Relaxed structures: P21/m PbTi3O7(100) on Fm-3m MgS(100)

1 cell of PbTi3O7(100) on 3 of MgS(100), with [010] along [011]; the film is strained by +2.5% and −3.8% in the plane and +1.0% along its normal. The learned potential PET-MAD placed the film on the substrate, for up to three pairs of terminations. DFT then relaxed up to 6 Å on each side of the interface, with the rest of the substrate held and the rest of the film rigid, and the same atoms of each slab alone.

The interface (21 Mg, 42 O, 6 Pb, 21 S and 18 Ti atoms), relaxed in r2SCAN+rVV10:
108
Lattice="3.6629 0 0 0 10.9889 0 0 0 50.4" pbc="T T F"
S 1.83 1.828 6.658
S 1.83 5.491 6.658
S 1.83 9.153 6.658
Mg 3.66 -0.001 6.841
Mg 3.66 3.662 6.841
Mg 3.66 7.325 6.841
Mg 1.831 1.831 9.269
S 3.662 3.66 9.349
Mg 1.831 5.494 9.269
S 3.662 7.323 9.349
Mg 1.831 9.156 9.269
S 3.662 10.986 9.349
Mg 0 0 11.913
S 1.831 1.831 11.913
Mg 0 3.663 11.913
S 1.831 5.494 11.913
Mg 0 7.326 11.913
S 1.831 9.157 11.913
S 0 0 14.503
Mg 1.831 1.831 14.503
S 0 3.663 14.503
Mg 1.831 5.494 14.503
S 0 7.326 14.503
Mg 1.831 9.157 14.503
Mg 0 0 17.093
S 1.831 1.831 17.093
Mg 0 3.663 17.093
S 1.831 5.494 17.093
Mg 0 7.326 17.093
S 1.831 9.157 17.093
Mg 1.832 1.828 19.63
S 0.001 10.975 19.642
S 0.001 3.679 19.744
S 0.001 7.311 19.672
Mg 1.832 9.154 19.716
Mg 1.832 5.492 19.758
S 1.832 1.746 22.141
Mg 0.001 7.352 22.2
Mg 0.001 10.856 22.205
S 1.832 9.139 22.312
Mg 0.001 3.768 22.398
S 1.832 5.583 22.453
O 0.001 3.447 24.369
Pb 1.833 1.611 24.796
O 0.002 0.095 25.073
O 0.002 5.978 25.512
O 1.833 8.211 25.658
Ti 1.833 6.512 25.832
Ti 0.002 4.001 26.031
O 1.833 4.405 26.404
Ti 0.002 0.115 26.883
O 0.001 2.204 26.891
O 1.833 10.769 27.132
O 0.002 9.164 27.42
Ti 1.833 8.785 27.59
O 1.833 6.763 27.73
O 0.002 4.58 28.222
Ti 1.833 4.966 28.602
O 0.002 0.661 28.918
Ti 0.002 2.452 28.896
O 1.833 2.982 28.909
O 1.833 9.002 29.447
O 1.834 5.392 30.294
Pb 1.832 0.07 30.613
Pb 0.002 7.806 30.554
O 0.001 2.484 30.872
O 0.004 9.845 31.687
Ti 1.831 5.416 32.246
O 1.832 7.22 32.241
O 0.002 4.943 32.267
Ti 0.002 2.889 32.593
O 1.833 3.38 32.951
O 0.001 1.145 33.413
Ti 3.661 10.157 33.527
O 1.833 9.759 33.724
O 0.001 8.142 34.023
Ti 1.833 7.745 34.223
O 1.835 5.769 34.337
O 0.002 3.533 34.798
Ti 1.834 4.026 35.156
Ti 0.003 1.497 35.502
O 1.833 1.969 35.486
O 0.005 10.682 35.509
O 1.832 8.059 36.063
O 1.834 4.432 36.878
Pb 0.002 6.846 37.138
Pb 1.832 10.099 37.196
O 0.001 1.524 37.456
O 0.002 8.891 38.335
O 0.004 3.947 38.802
Ti 1.834 4.448 38.827
O 1.831 6.255 38.829
Ti 0.004 1.975 39.141
O 1.835 2.366 39.51
O 0.002 0.18 40.006
Ti 3.66 9.072 40.212
O 1.831 8.691 40.382
O 3.661 7.104 40.703
O 1.834 4.715 40.791
Ti 1.828 6.671 40.869
O 0.006 2.598 41.4
Ti 1.839 3.056 41.788
Ti 0.005 0.474 41.862
O 0.003 9.758 42.093
O 1.837 1.031 42.299
O 1.826 6.554 42.702
O 1.849 3.865 43.34
Pb 3.645 5.568 43.778

The strained slab of P21/m PbTi3O7(100) alone (42 O, 6 Pb and 18 Ti atoms), relaxed in r2SCAN+rVV10:
66
Lattice="3.6629 0 0 0 10.9889 0 0 0 33.6" pbc="T T F"
Pb 1.823 1.355 6.891
O 0.008 3.049 7.332
O 3.662 0.364 7.959
O 0.003 5.875 8.382
O 1.833 8.137 8.572
Ti 1.834 6.433 8.811
Ti 0.004 3.852 8.885
O 1.835 4.311 9.277
Ti 0 0.24 9.792
O 0.002 2.193 9.88
O 1.832 10.789 9.948
O 0.001 9.212 10.292
Ti 1.833 8.827 10.457
O 1.834 6.726 10.662
O 0.002 4.548 11.156
Ti 1.834 4.934 11.529
O 0.002 0.648 11.837
Ti 0.002 2.456 11.844
O 1.833 2.966 11.865
O 1.833 9 12.332
O 1.833 5.381 13.218
Pb 1.831 0.059 13.537
Pb 0.002 7.795 13.478
O 0 2.473 13.797
O 0.004 9.834 14.612
O 0.001 4.932 15.191
Ti 1.83 5.405 15.171
O 1.832 7.209 15.166
Ti 0.001 2.878 15.517
O 1.832 3.368 15.875
O 0 1.134 16.337
Ti 3.66 10.146 16.451
O 1.833 9.748 16.649
O 0.001 8.131 16.947
Ti 1.832 7.733 17.147
O 1.834 5.758 17.262
O 0.001 3.521 17.722
Ti 1.833 4.015 18.081
Ti 0.003 1.486 18.427
O 1.833 1.958 18.41
O 0.005 10.67 18.433
O 1.831 8.048 18.987
O 1.833 4.421 19.802
Pb 0.002 6.835 20.062
Pb 1.831 10.088 20.121
O 0 1.513 20.38
O 0.002 8.879 21.259
O 0.003 3.936 21.727
Ti 1.834 4.437 21.751
O 1.83 6.243 21.753
Ti 0.004 1.964 22.066
O 1.835 2.355 22.435
O 0.002 0.169 22.93
Ti 3.659 9.061 23.137
O 1.831 8.68 23.306
O 3.661 7.093 23.627
O 1.834 4.704 23.715
Ti 1.828 6.66 23.793
O 0.005 2.587 24.325
Ti 1.839 3.045 24.713
Ti 0.004 0.463 24.787
O 0.002 9.747 25.017
O 1.836 1.02 25.224
O 1.825 6.543 25.626
O 1.849 3.854 26.264
Pb 3.645 5.557 26.702
